Relaxed structures: amorphous Ge25Te40Se35

A learned potential made each cell by melting and quenching, and DFT then relaxed it at 0 K.

A cell of the glass, with its volume free (25 Ge, 35 Se and 40 Te atoms), relaxed in r2SCAN+rVV10:
100
Lattice="14.9293 0 0 0 14.9293 0 0 0 14.9293" pbc="T T T"
Se 1.459 3.476 0.225
Te 7.086 0.728 0.367
Te 4.605 7.878 0.442
Te 0.601 13.71 0.424
Ge 1.095 5.794 0.639
Ge 3.131 14.204 0.891
Te 0.158 9.414 1.015
Te 13.519 6.086 1.228
Te 9.494 1.597 1.446
Te 4.017 11.795 1.403
Te 6.78 9.166 1.641
Ge 1.395 11.606 1.723
Te 10.339 12.779 1.672
Te 9.652 6.185 1.941
Te 6.094 4.144 2.299
Ge 5.747 1.569 2.459
Se 3.438 0.915 2.622
Te 13.675 0.892 2.602
Ge 8.644 3.835 2.586
Se 2.413 6.23 2.571
Se 12.181 2.979 2.896
Ge 1.402 8.346 3.05
Te 12.203 11.55 3.332
Ge 5.696 13.299 3.484
Se 3.466 9.275 3.823
Se 7.931 12.161 3.941
Se 0.892 12.184 4
Te 9.334 9.337 4.199
Te 6.716 8.44 4.324
Se 6.709 0.627 4.488
Se 0.579 3.985 4.482
Se 14.66 8.211 4.721
Ge 14.653 1.807 4.833
Ge 11.067 2.125 4.82
Se 10.167 14.843 4.926
Ge 2.729 11.152 5.099
Se 4.374 3.309 5.248
Te 9.771 6.719 5.223
Te 8.94 3.499 5.254
Ge 11.629 13.001 5.422
Se 4.501 12.652 5.62
Se 1.489 0.74 5.976
Ge 2.19 3.058 5.969
Ge 4.819 1.006 6.161
Se 3.194 6.822 6.358
Se 12.827 2.4 6.473
Te 7.67 12.305 6.492
Te 12.191 6.59 6.606
Ge 1.238 8.187 6.566
Se 13.627 13.577 6.557
Te 10.279 11.448 7.125
Se 1.885 10.406 7.201
Te 6.259 5.175 7.453
Ge 12.564 0.346 7.855
Te 7.509 8.963 7.852
Se 6.547 1.238 8.079
Te 9.986 0.639 8.282
Se 1.815 3.516 8.263
Ge 2.266 5.848 8.337
Se 0.177 7.034 8.356
Se 12.892 10.228 8.778
Te 11.356 7.336 9.127
Te 5.444 10.274 9.137
Se 2.383 13.082 9.055
Te 5.531 3.262 9.237
Ge 11.752 12.405 9.424
Se 14.039 0.737 9.615
Se 6.425 12.581 9.575
Te 7.503 6.772 9.66
Te 10.021 4.982 9.822
Te 3.854 6.581 10.272
Te 2.964 0.165 10.486
Se 12.594 4.216 10.583
Se 1.29 9.518 10.595
Ge 13.953 10.188 10.879
Ge 1.591 11.844 10.935
Se 9.962 11.648 11.04
Te 10.207 0.752 11.051
Ge 12.517 1.904 11.07
Se 8.961 8.517 11.153
Se 1.027 3.953 11.341
Se 14.284 12.466 11.572
Te 6.897 4.163 11.89
Te 6.9 13.162 12.028
Ge 2.76 5.33 12.248
Ge 4.371 13.792 12.255
Te 12.704 8.901 12.72
Se 3.19 11.777 12.669
Te 5.746 8.764 13.032
Ge 10.957 10.815 13.013
Te 13.679 1.216 13.313
Te 4.625 3.823 13.347
Ge 8.274 8.114 13.335
Ge 14.795 3.537 13.381
Te 12.83 5.246 13.552
Se 1.809 7.046 13.64
Se 4.071 0.464 14.011
Te 9.045 5.715 14.115
Te 11.893 12.907 14.346
Se 9.396 9.864 14.564

A cell of the glass, with its volume free (25 Ge, 35 Se and 40 Te atoms), relaxed in r2SCAN+rVV10:
100
Lattice="14.7977 0 0 0 14.7977 0 0 0 14.7977" pbc="T T T"
Se 1.335 10.456 0.01
Ge 3.084 2.066 0.326
Se 0.585 14.065 0.478
Se 7.39 14.713 0.793
Te 0.543 2.027 0.901
Se 3.734 7.881 1.181
Ge 5.103 14.678 1.225
Ge 3.345 5.511 1.252
Te 0.851 4.967 1.53
Ge 7.318 12.34 1.57
Te 11.65 0.693 1.659
Te 8.859 3.155 1.957
Ge 13.695 13.872 2.037
Ge 0.134 10.298 2.081
Te 11.317 6.856 2.237
Te 12.628 11.498 2.181
Se 4.322 1.846 2.336
Se 4.886 12.595 2.286
Te 8.67 5.896 2.475
Te 12.208 4.269 2.719
Se 5.26 5.013 2.774
Se 14.666 8.079 2.997
Ge 5.019 7.377 3.116
Te 7.199 8.849 3.33
Se 1.667 11.279 3.622
Te 8.784 12.531 3.926
Te 14.38 4.778 4.339
Te 14.458 0.017 4.428
Te 8.931 2.239 4.559
Te 11.304 8.933 4.88
Se 3.58 7.651 4.987
Ge 13.974 8.82 5.163
Te 3.093 0.061 5.373
Te 5.833 0.611 5.354
Te 11.621 2.468 5.369
Se 2.414 4.243 5.54
Te 6.527 4.498 5.486
Se 0.256 10.988 5.502
Te 5.063 11.21 5.588
Ge 6.94 13.03 5.628
Te 12.724 13.175 5.898
Ge 4.278 5.666 6.11
Te 7.463 8.729 6.09
Te 9.614 6.939 6.578
Ge 2.511 2.195 6.779
Te 12.843 5.329 6.794
Te 14.631 7.41 7.216
Te 10.745 10.531 7.169
Te 11.354 0.473 7.257
Se 8.174 12.653 7.696
Se 0.347 1.798 7.759
Te 7.796 5.158 8.053
Ge 4.742 11.373 8.141
Se 2.729 10.114 8.22
Se 4.276 2.414 8.321
Se 4.37 6.559 8.304
Te 13.041 11.415 8.336
Se 7.452 1.416 8.737
Se 4.515 13.664 8.792
Te 10.18 4.004 9.156
Ge 6.855 13.942 9.206
Te 0.862 13.093 9.317
Ge 3.876 4.5 9.353
Te 6.535 10.064 9.489
Ge 0.642 2.789 9.918
Se 1.627 4.955 9.907
Ge 1.927 10.925 10.291
Ge 9.042 1.971 10.419
Se 10.696 0.254 10.703
Se 9.681 10.988 10.771
Se 11.73 7.98 10.911
Te 13.041 3.092 11.015
Te 0.707 8.773 10.998
Te 5.796 4.056 11.052
Se 8.132 7.419 11.106
Se 1.911 1.43 11.426
Se 6.898 13.655 11.564
Ge 5.128 9.822 11.686
Te 0.212 14.37 11.672
Se 4.116 7.636 11.869
Se 3.483 11.526 11.955
Ge 6.165 6.45 12.051
Ge 11.175 9.886 12.242
Se 14.106 4.992 12.397
Ge 8.286 11.957 12.462
Ge 12.404 6.581 12.721
Se 12.979 11.329 12.835
Te 8.235 2.159 12.905
Ge 10.238 0.462 13.046
Ge 14.554 9.595 13.245
Ge 8.957 7.035 13.332
Se 10.58 5.287 13.458
Te 6.557 10.453 13.787
Te 3.841 4.223 13.865
Se 3.832 0.131 13.99
Se 12.174 1.445 14.077
Te 9.96 12.947 14.241
Se 6.971 6.165 14.292
Se 13.674 7.718 14.396
Te 10.052 9.146 14.47

A cell of the glass, with its volume free (25 Ge, 35 Se and 40 Te atoms), relaxed in r2SCAN+rVV10:
100
Lattice="14.821 0 0 0 14.821 0 0 0 14.821" pbc="T T T"
Te 6.427 6.407 0.088
Se 14.093 11.72 0.075
Te 4.483 2.726 0.219
Te 13.752 8.03 0.189
Se 11.177 2.262 0.28
Ge 0.349 5.814 0.331
Te 9.59 9.239 0.378
Te 2.752 10.42 0.398
Ge 9.545 3.977 0.526
Ge 2.899 13.125 0.502
Se 10.89 5.925 0.674
Te 6.129 11.1 0.71
Ge 9.925 0.35 0.769
Se 14.193 3.752 1.105
Ge 0.287 9.945 1.364
Te 2.593 6.364 1.516
Ge 12.604 12.897 1.494
Se 13.653 0.082 2.339
Se 8.118 3.716 2.435
Ge 9.618 10.72 2.555
Te 6.278 7.55 2.699
Te 7.503 12.341 2.747
Te 3.952 13.982 2.767
Se 9.759 14.768 3.143
Se 11.79 11.526 3.221
Ge 13.844 3.752 3.444
Ge 8.109 5.831 3.588
Ge 11.929 0.66 3.861
Te 10.515 6.849 3.862
Te 0.311 10.294 3.883
Te 4.405 4.109 4.017
Se 11.689 3.013 4.103
Te 3.401 9.766 4.423
Se 14.225 5.88 4.454
Se 0.751 2.513 4.591
Te 9.7 9.282 4.781
Ge 3.41 12.361 4.758
Te 7.163 1.411 4.983
Te 6.186 9.468 5.243
Ge 1.002 4.607 5.66
Se 12.811 14.324 5.743
Te 3.291 5.914 5.758
Se 1.292 12.842 5.776
Ge 6.141 3.638 5.881
Se 7.853 5.287 5.907
Te 9.247 12.626 6.137
Se 3.425 1.229 6.204
Se 5.267 12.668 6.274
Ge 5.54 0.189 6.568
Se 12.892 8.536 6.638
Te 0.695 8.25 6.686
Se 11.673 4.747 7.286
Ge 11.001 14.18 7.298
Ge 2.116 14.421 7.32
Se 10.199 1.574 7.536
Te 5.786 7.915 7.536
Ge 11.786 6.974 8.088
Te 12.432 11.05 8.137
Se 9.608 7.848 8.176
Te 5.019 3.908 8.298
Te 0.835 4.153 8.437
Te 8.13 11.581 8.439
Te 0.062 0.584 8.566
Se 6.677 0.101 8.676
Te 1.602 6.856 8.924
Te 4.014 9.599 8.885
Ge 10.18 10.027 9.012
Ge 13.06 4.434 9.183
Se 3.291 13.488 9.166
Se 11.721 13.289 9.346
Ge 6.673 2.328 9.506
Se 8.589 3.792 9.658
Ge 10.231 2.099 9.829
Se 12.971 6.628 10.136
Te 1.133 11.063 10.112
Ge 1.664 14.611 10.497
Se 12.396 2.721 10.681
Te 5.661 10.855 10.678
Te 5.814 6.46 10.766
Se 9.599 0.453 11.424
Se 2.436 1.829 11.436
Te 10.736 9.822 11.588
Se 5.941 1.898 11.732
Se 0.351 9.309 11.799
Te 3.215 5.707 11.916
Se 0.861 12.943 11.979
Te 9.519 7.422 12.17
Te 6.346 8.642 12.348
Ge 8.079 1.744 12.785
Te 0.476 4.756 12.822
Te 2.586 8.623 12.843
Te 11.741 5.909 13.063
Se 8.326 4.043 13.306
Ge 3.074 1.069 13.603
Se 4.491 13.942 13.705
Te 8.222 11.181 13.762
Ge 4.105 5.261 14.49
Se 11.103 13.396 14.556
Te 0.96 14.766 14.6
Se 7.705 0.384 14.737

A cell of the glass, with its volume free (25 Ge, 35 Se and 40 Te atoms), relaxed in r2SCAN+rVV10:
100
Lattice="15.0149 0 0 0 15.0149 0 0 0 15.0149" pbc="T T T"
Ge 14.319 5.638 0.442
Te 8.217 0.868 0.488
Ge 9.708 3.043 0.522
Se 13.544 3.372 0.54
Te 1.147 9.095 0.562
Se 8.274 4.922 0.729
Te 9.799 12.102 0.739
Se 1.447 1.476 1.103
Se 12.552 7.13 1.088
Te 3.365 4.701 1.418
Te 4.959 7.11 1.461
Te 6.156 10.065 1.484
Te 10.571 14.649 1.471
Se 4.379 14.104 1.668
Ge 1.036 5.594 2.29
Ge 2.95 8.534 2.31
Ge 14.657 2.345 2.4
Ge 2.156 14.646 2.401
Se 0.693 12.754 2.452
Se 10.821 2.953 2.619
Te 6.729 1.642 3.075
Te 4.056 10.649 3.327
Se 13.488 0.67 3.473
Te 13.879 9.578 3.699
Se 1.57 7.33 3.839
Se 0.298 4.042 3.929
Ge 9.052 2.224 4.112
Te 11.43 10.917 4.163
Se 2.258 0.081 4.748
Ge 0.853 13.17 4.791
Te 8.326 13.002 4.853
Se 9.035 7.497 4.97
Te 10.171 0.049 5.271
Te 5.139 2.547 5.342
Te 12.758 2.244 5.678
Se 5.703 6.269 5.731
Se 12.687 6.502 5.689
Se 9.062 3.92 5.775
Te 2.199 11.205 5.928
Se 13.822 13.217 5.986
Te 14.956 9.624 6.223
Se 6.177 10.079 6.16
Ge 6.785 4.226 6.381
Ge 7.225 7.937 6.425
Ge 10.836 7.811 6.475
Te 11.211 10.343 6.815
Ge 13.805 0.313 7.073
Te 4.98 13.737 7.146
Ge 7.573 13.452 7.303
Te 1.195 5.681 7.61
Ge 12.566 5.579 7.9
Te 2.721 7.895 7.875
Te 8.773 0.604 8.015
Se 0.875 0.837 8.065
Te 3.972 2.849 8.328
Se 12.411 3.29 8.262
Ge 6.668 10.234 8.486
Se 10.616 6.798 8.632
Se 7.659 8.089 8.78
Te 6.62 3.88 9.002
Se 8.29 11.886 8.955
Se 12.565 14.73 9.034
Ge 4.831 0.358 9.149
Se 14.361 6.485 9.207
Se 4.647 10.802 9.619
Te 13.956 10.832 9.607
Se 4.134 6.961 9.848
Ge 14.803 14.67 9.872
Se 0.778 12.471 10.104
Te 9.558 4.169 10.228
Te 7.083 0.335 10.391
Se 3.205 14.333 10.534
Te 2.371 3.44 10.626
Se 10.697 9.829 10.834
Ge 4.171 8.979 11.071
Ge 2.436 1.152 11.837
Se 2.013 9.609 11.824
Ge 12.534 10.975 11.772
Te 9.246 2.055 12.045
Te 8.535 6.043 12.042
Te 12.434 6.717 12.063
Te 14.903 0.817 12.23
Ge 8.74 10.165 12.24
Te 12.015 13.486 12.325
Te 5.973 5.102 12.355
Se 5.657 8.576 12.881
Te 15.001 6.019 12.971
Te 5.828 12.699 13.111
Te 9.465 12.832 13.081
Se 11.149 2.825 13.666
Te 2.818 4.471 13.692
Se 3.811 1.188 13.78
Se 13.268 10.264 13.938
Ge 2.585 10.518 13.957
Se 1.803 12.79 13.987
Ge 11.972 8.254 14.061
Ge 5.053 10.472 14.168
Ge 3.887 13.893 14.351
Te 9.457 8.79 14.483
Te 6.257 3.745 14.817

A cell of the glass, with its volume free (25 Ge, 35 Se and 40 Te atoms), relaxed in r2SCAN+rVV10:
100
Lattice="14.9143 0 0 0 14.9143 0 0 0 14.9143" pbc="T T T"
Se 12.419 12.203 0.267
Ge 7.58 5.832 0.427
Te 2.927 7.2 0.419
Te 2.376 2.11 0.579
Se 14.763 9.653 0.587
Ge 2.215 9.706 0.747
Te 5.96 9.218 0.817
Te 7.759 0.541 1.061
Se 0.98 13.519 1.25
Te 5.543 4.366 1.344
Ge 11.036 13.726 1.475
Ge 14.34 11.753 1.599
Te 14.862 2.299 1.819
Ge 14.561 4.881 1.799
Se 12.193 5.087 2.132
Se 8.523 7.042 2.262
Te 8.866 12.567 2.365
Te 7.93 2.769 2.807
Se 4.15 14.639 2.769
Te 3.055 10.502 3.093
Ge 2.386 13.047 3.097
Se 12.353 14.533 3.285
Te 10.707 10.698 3.399
Se 10.37 2.497 3.729
Te 4.803 7.43 3.815
Te 0.791 5.845 3.983
Se 14.314 11.249 3.988
Te 7.137 5.9 4.095
Ge 12.305 12.47 4.426
Ge 12.306 5.677 4.463
Te 13.757 7.834 4.55
Te 5.334 14.416 5.036
Se 8.164 9.461 5.209
Se 10.09 5.612 5.359
Te 1.253 13.488 5.401
Se 2.369 2.536 5.644
Te 13.907 3.953 5.654
Ge 5.959 8.782 5.741
Ge 9.869 1.736 5.89
Ge 3.07 0.262 6.088
Te 9.379 14.105 6.145
Te 4.572 5.202 6.264
Ge 9.418 7.726 6.333
Se 4.732 10.673 6.457
Se 7.936 2.826 6.748
Te 11.582 9.154 6.737
Te 11.854 13.218 6.908
Se 1.477 8.849 7.115
Te 12.053 2.406 7.389
Ge 5.97 7.071 7.468
Ge 2.629 2.647 8.036
Se 8.221 6.824 8.222
Ge 3.505 9.544 8.157
Te 6.655 13.2 8.376
Se 3.107 0.353 8.465
Se 4.647 3.831 8.507
Te 12.759 7.379 8.529
Se 10.911 4.185 8.855
Te 14.14 11.442 8.884
Ge 8.817 3.003 8.954
Ge 14.812 8.886 8.951
Se 4.772 7.886 9.353
Te 0.725 3.519 9.602
Se 9.634 0.889 9.704
Te 2.337 5.888 9.673
Se 9.94 10.74 9.737
Se 3.071 11.212 9.755
Se 14.471 0.338 9.903
Ge 7.558 14.788 10.245
Ge 5.191 12.184 10.304
Ge 1.33 13.54 10.479
Ge 12.106 11.374 10.579
Te 7.385 4.148 10.663
Te 5.697 1.579 10.993
Se 6.487 10.292 11.049
Te 0.895 7.753 11.078
Se 9.955 7.314 11.505
Se 11.507 13.455 11.498
Ge 8.525 11.375 11.575
Te 11.924 2.717 11.769
Te 4.208 14.013 11.918
Ge 13.623 14.421 11.929
Se 12.939 9.887 12.212
Se 8.09 13.607 12.237
Te 3.839 4.29 12.492
Se 12.856 4.966 12.464
Se 0.345 12.977 12.718
Te 1.75 2.479 12.754
Ge 10.858 9.001 12.921
Ge 10.824 5.968 13.296
Se 13.135 1.223 13.536
Te 6.844 7.595 13.599
Se 9.357 10.667 13.673
Se 2.969 10.954 13.76
Te 5.66 2.757 13.964
Te 9.321 4.164 14.325
Te 0.522 6.119 14.56
Te 5.31 11.583 14.55
Te 10.279 0.719 14.807
Se 11.435 7.709 14.818

A cell of the glass, with its volume free (25 Ge, 35 Se and 40 Te atoms), relaxed in r2SCAN+rVV10:
100
Lattice="14.8683 0 0 0 14.8683 0 0 0 14.8683" pbc="T T T"
Se 13.924 3.279 0.032
Se 14.193 7.232 0.005
Te 11.5 13.53 0.035
Te 7.63 11.79 0.227
Se 5.121 0.484 0.371
Se 4.42 3.981 0.37
Te 11.003 6.517 0.352
Te 3.773 8.064 0.688
Te 10.469 9.185 0.862
Ge 6.92 14.118 1.255
Se 8.671 0.813 1.721
Te 1.597 4.961 2.169
Se 10.722 3.529 2.382
Se 12.539 0.529 2.546
Te 1.667 2.233 2.659
Se 8.362 6.439 2.844
Te 1.425 13.743 2.776
Ge 11.193 5.846 2.984
Ge 8.995 8.757 2.993
Se 6.854 9.78 3.093
Te 13.166 11.291 3.224
Ge 3.606 6.555 3.355
Te 1.772 8.562 3.447
Se 9.584 12.622 3.436
Se 5.93 13.517 3.373
Te 14.107 5.702 3.693
Ge 13.826 13.765 3.733
Ge 11.819 2.298 4.04
Ge 7.453 11.86 4.111
Ge 11.01 11.215 4.681
Se 6.46 3.898 4.87
Se 10.269 8.963 4.999
Ge 7.839 5.799 5.075
Ge 1.8 14.548 5.239
Te 2.782 2.098 5.303
Te 13.728 3.54 5.311
Se 10.254 1.278 5.544
Se 2.943 5.499 5.558
Se 6.402 7.346 6.119
Se 9.908 5.319 6.164
Te 14.232 14.514 6.212
Ge 5.134 5.313 6.301
Te 1.46 8.523 6.257
Se 7.126 11.497 6.437
Te 3.342 12.829 6.414
Te 6.233 0.706 6.808
Te 0.333 10.982 6.776
Se 11.321 12.227 6.802
Ge 9.8 3.069 7.055
Te 8.2 13.623 7.249
Te 12.739 10.411 7.938
Te 12.174 6.557 7.996
Te 0.834 5.032 8.238
Te 3.288 1.676 8.541
Te 7.713 2.3 8.495
Se 9.175 8.913 8.57
Ge 2.901 13.919 8.738
Te 5.159 4.731 8.843
Te 11.645 3.36 8.91
Te 3.066 6.511 9.048
Se 5.709 9.373 9.265
Te 0.855 2.696 9.701
Ge 10.476 7.361 9.816
Se 4.931 13.273 9.843
Se 2.199 10.578 9.925
Te 13.963 7.474 10.018
Te 10.95 0.875 10.12
Te 0.654 13.99 10.114
Ge 7.824 9.79 10.3
Ge 4.474 10.999 10.485
Se 8.047 12.14 10.58
Te 9.107 5.293 10.764
Se 11.886 8.53 11.323
Ge 1.368 12.037 11.687
Se 12.918 0.85 11.758
Se 12.866 4.796 11.839
Te 1.877 7.955 11.807
Te 5.876 2.79 11.892
Te 3.982 0.879 12.033
Se 5.174 6.678 11.97
Ge 7.544 6.71 12.301
Se 8.351 8.965 12.449
Te 1.982 5.285 12.607
Se 8.287 0.033 12.732
Se 14.357 10.95 12.806
Se 11.042 12.252 12.764
Ge 8.685 12.565 12.859
Te 4.789 10.56 12.952
Ge 12.412 2.809 13.075
Te 3.078 12.72 13.546
Ge 14.45 5.226 13.592
Te 1.997 1.966 13.688
Se 10.158 2.901 13.793
Te 0.467 14.628 13.971
Ge 5.089 6.059 14.299
Ge 1.399 8.336 14.341
Ge 9.782 0.628 14.471
Se 7.48 6.023 14.581
Ge 6.438 2.584 14.655
Se 0.516 10.55 14.862
